Relaxed structures: Fm-3m Li2O(111) on Fddd Ag2SO4(001)

3 cells of Li2O(111) on 1 of Ag2SO4(001), with [11-2] along [100]; the film is strained by +4.9% and +3.3% in the plane and −1.7% along its normal. The learned potential PET-MAD placed the film on the substrate, for up to three pairs of terminations. DFT then relaxed up to 6 Å on each side of the interface, with the rest of the substrate held and the rest of the film rigid, and the same atoms of each slab alone.

The interface (12 Ag, 42 Li, 45 O and 6 S atoms), relaxed in r2SCAN+rVV10:
105
Lattice="5.7743 0 0 -2.8872 5.0776 0 0 0 50.4" pbc="T T F"
O 2.289 1.649 7.262
O 0.593 3.422 7.264
S 1.444 2.54 8.093
Ag 4.267 0.809 8.192
Ag -1.372 4.308 8.186
O 0.576 1.674 8.967
O 2.321 3.407 8.955
O 3.74 0.867 10.554
O -0.854 4.212 10.554
Ag 0.043 1.814 11.338
Ag 2.838 3.274 11.331
S 2.887 0 11.407
O 2.043 0.868 12.268
O 0.844 4.21 12.268
O -0.6 1.671 13.705
O 3.487 3.407 13.705
Ag 1.444 0.698 14.563
S -1.444 2.539 14.563
Ag 1.444 4.38 14.563
O 3.487 1.671 15.422
O -0.6 3.407 15.422
O 0.844 0.868 16.859
O 2.043 4.21 16.859
S 0 0 17.718
Ag 2.887 1.841 17.718
Ag 0 3.237 17.718
O 4.93 0.868 18.576
O -2.043 4.21 18.576
O 2.27 1.619 20.14
O 0.687 3.444 20.12
Ag 4.479 0.719 20.833
Ag -1.475 4.369 20.819
S 1.486 2.547 21.013
O 0.59 1.76 21.901
O 2.391 3.363 21.861
O 3.865 0.83 23.079
O -0.93 4.334 23.088
S 0.069 5.071 23.887
Ag -0.087 1.708 24.387
Ag 3.152 3.343 24.404
O 0.874 4.069 24.64
O 2.239 0.91 24.83
Li 1.206 0.045 26.357
Li 3.764 1.508 26.405
Li 0.992 3.438 26.413
O 0.031 1.639 26.922
O 2.965 3.327 26.934
O 0.065 5.008 27.254
Li 1.977 1.631 27.723
Li -0.922 3.345 27.651
Li 1.992 5.033 27.666
Li 0.026 1.651 28.987
Li 2.951 3.346 28.987
Li 0.067 5.003 29.064
O 1.954 1.673 29.644
O -0.931 3.303 29.644
O 2.009 5.027 29.642
Li 3.895 1.656 30.286
Li 1.017 3.314 30.287
Li -1.893 5.033 30.283
Li 1.966 1.642 31.581
Li -0.921 3.334 31.581
Li 1.966 5.027 31.581
O 3.89 1.642 32.229
O 1.003 3.334 32.229
O -1.884 5.027 32.229
Li 0.041 1.642 32.876
Li 2.928 3.334 32.876
Li 0.041 5.027 32.876
Li 3.89 1.642 34.172
Li 1.003 3.334 34.172
Li -1.884 5.027 34.172
O 0.041 1.642 34.819
O 2.928 3.334 34.819
O 0.041 5.027 34.819
Li 1.966 1.642 35.467
Li -0.921 3.334 35.467
Li 1.966 5.027 35.467
Li 0.041 1.642 36.762
Li 2.928 3.334 36.762
Li 0.041 5.027 36.762
O 1.966 1.642 37.41
O -0.921 3.334 37.41
O 1.966 5.027 37.41
Li 3.89 1.642 38.057
Li 1.003 3.334 38.057
Li -1.884 5.027 38.057
Li 1.962 1.641 39.342
Li -0.925 3.333 39.342
Li 1.962 5.026 39.342
O 3.888 1.642 39.98
O 1 3.335 39.98
O -1.887 5.027 39.98
Li 0.029 1.64 40.62
Li 2.916 3.333 40.62
Li 0.029 5.025 40.62
Li 3.88 1.644 41.91
Li 0.993 3.337 41.91
Li -1.894 5.029 41.91
O 0.025 1.64 42.554
O 2.912 3.332 42.554
O 0.025 5.025 42.554
Li 1.938 1.641 43.153
Li -0.949 3.334 43.153
Li 1.939 5.026 43.153

The strained slab of Fm-3m Li2O(111) alone (42 Li and 21 O atoms), relaxed in r2SCAN+rVV10:
63
Lattice="5.7743 0 0 -2.8872 5.0776 0 0 0 30.24" pbc="T T F"
Li 3.917 1.643 6.766
Li 1.03 3.335 6.766
Li -1.857 5.028 6.766
O 0.059 1.643 7.359
O 2.946 3.335 7.359
O 0.059 5.028 7.359
Li 1.979 1.643 8.01
Li -0.908 3.336 8.01
Li 1.979 5.028 8.01
Li 0.053 1.643 9.305
Li 2.94 3.336 9.305
Li 0.053 5.028 9.305
O 1.973 1.644 9.948
O -0.914 3.336 9.948
O 1.973 5.029 9.948
Li 3.894 1.644 10.591
Li 1.007 3.336 10.591
Li -1.88 5.029 10.591
Li 1.966 1.645 11.881
Li -0.921 3.337 11.881
Li 1.966 5.03 11.881
O 3.891 1.645 12.529
O 1.004 3.337 12.529
O -1.883 5.03 12.529
Li 0.041 1.645 13.176
Li 2.929 3.337 13.176
Li 0.041 5.03 13.176
Li 3.891 1.645 14.471
Li 1.004 3.337 14.471
Li -1.883 5.03 14.471
O 0.041 1.645 15.119
O 2.929 3.337 15.119
O 0.041 5.03 15.119
Li 1.966 1.645 15.767
Li -0.921 3.337 15.767
Li 1.966 5.03 15.767
Li 0.041 1.645 17.062
Li 2.929 3.337 17.062
Li 0.041 5.03 17.062
O 1.966 1.645 17.71
O -0.921 3.337 17.71
O 1.966 5.03 17.71
Li 3.891 1.645 18.357
Li 1.004 3.337 18.357
Li -1.883 5.03 18.357
Li 1.963 1.644 19.642
Li -0.924 3.336 19.642
Li 1.963 5.029 19.642
O 3.888 1.645 20.28
O 1.001 3.338 20.28
O -1.886 5.03 20.28
Li 0.029 1.643 20.92
Li 2.916 3.335 20.92
Li 0.029 5.028 20.92
Li 3.881 1.647 22.209
Li 0.993 3.34 22.209
Li -1.894 5.032 22.209
O 0.026 1.642 22.854
O 2.913 3.335 22.854
O 0.026 5.027 22.854
Li 1.939 1.644 23.452
Li -0.948 3.337 23.452
Li 1.939 5.029 23.452
